Relaxed structures: R-3m YOF(0001) on R-3m Sr2NBr(0001)

2 cells of YOF(0001) on 2 of Sr2NBr(0001), with [1-210] along [11-20]; the film is strained by +3.6% and +3.6% in the plane and −3.1% along its normal. The learned potential PET-MAD placed the film on the substrate, for up to three pairs of terminations. DFT then relaxed up to 6 Å on each side of the interface, with the rest of the substrate held and the rest of the film rigid, and the same atoms of each slab alone.

The interface (6 Br, 12 F, 6 N, 12 O, 12 Sr and 12 Y atoms), relaxed in r2SCAN+rVV10:
60
Lattice="-1.9615 3.3975 0 -5.8846 -3.3975 0 0 0 53.76" pbc="T T F"
Br -2.01 1.106 6.645
Sr -2.019 3.363 8.737
Sr -3.877 0.023 8.823
N -5.87 -1.125 10.107
N -1.979 -1.141 10.155
Sr -5.9 1.121 11.435
Sr -1.946 1.141 11.454
Br -3.923 0 13.755
Br 0 0 13.755
Sr -5.885 -1.132 16.064
Sr -1.962 -1.132 16.064
N -3.923 -2.265 17.396
N -1.962 1.133 17.396
Sr -3.923 0 18.729
Sr 0 0 18.729
Br -5.885 -1.132 21.038
Br -1.962 -1.132 21.038
Sr -3.915 -2.261 23.348
Sr -1.971 1.127 23.336
N -5.871 -3.389 24.649
N -3.942 -0.011 24.67
Sr -5.917 -1.152 25.981
Sr -1.925 -1.111 26.018
Br -1.952 1.139 28.057
F -5.716 -1.027 30.166
F -2.036 -1.167 30.28
Y -3.897 -2.242 31.249
Y -1.98 1.13 31.219
O -5.88 -3.386 31.703
O -3.892 0.026 31.794
O -3.923 -2.257 33.44
O -1.934 1.157 33.431
Y -5.872 -3.382 33.939
Y -3.909 0.017 33.969
F -5.868 -1.115 34.945
F -1.95 -1.118 34.935
F -5.87 -3.382 36.317
F -3.909 0.016 36.317
Y -5.87 -1.117 37.306
Y -1.947 -1.117 37.306
O -3.908 -2.25 37.815
O -1.946 1.148 37.815
O -5.871 -1.118 39.533
O -1.948 -1.118 39.533
Y -3.909 -2.251 40.043
Y -1.948 1.147 40.043
F -5.87 -3.383 41.031
F -3.909 0.015 41.031
F -3.909 -2.249 42.4
F -1.947 1.148 42.4
Y -5.868 -3.379 43.402
Y -3.907 0.019 43.402
O -5.868 -1.118 43.921
O -1.945 -1.118 43.921
O -5.87 -3.384 45.599
O -3.909 0.013 45.599
Y -5.867 -1.12 46.126
Y -1.944 -1.12 46.126
F -3.911 -2.252 47.109
F -1.949 1.145 47.109

The strained slab of R-3m YOF(0001) alone (12 F, 12 O and 12 Y atoms), relaxed in r2SCAN+rVV10:
36
Lattice="-1.9615 3.3975 0 -5.8846 -3.3975 0 0 0 30.24" pbc="T T F"
F -5.868 -1.116 6.699
F -1.945 -1.117 6.699
Y -3.908 -2.249 7.682
Y -1.947 1.147 7.683
O -5.869 -3.382 8.203
O -3.907 0.016 8.203
O -3.908 -2.249 9.882
O -1.946 1.148 9.882
Y -5.869 -3.382 10.401
Y -3.909 0.016 10.401
F -5.87 -1.116 11.391
F -1.947 -1.116 11.391
F -5.87 -3.381 12.771
F -3.909 0.017 12.771
Y -5.87 -1.116 13.759
Y -1.947 -1.116 13.759
O -3.907 -2.248 14.268
O -1.946 1.149 14.268
O -5.871 -1.116 15.987
O -1.948 -1.116 15.987
Y -3.909 -2.249 16.496
Y -1.947 1.148 16.496
F -5.87 -3.381 17.484
F -3.908 0.016 17.484
F -3.909 -2.248 18.854
F -1.947 1.149 18.854
Y -5.868 -3.377 19.855
Y -3.907 0.02 19.855
O -5.868 -1.116 20.375
O -1.945 -1.116 20.375
O -5.87 -3.383 22.052
O -3.908 0.014 22.052
Y -5.866 -1.118 22.58
Y -1.943 -1.118 22.58
F -3.911 -2.251 23.563
F -1.949 1.146 23.563
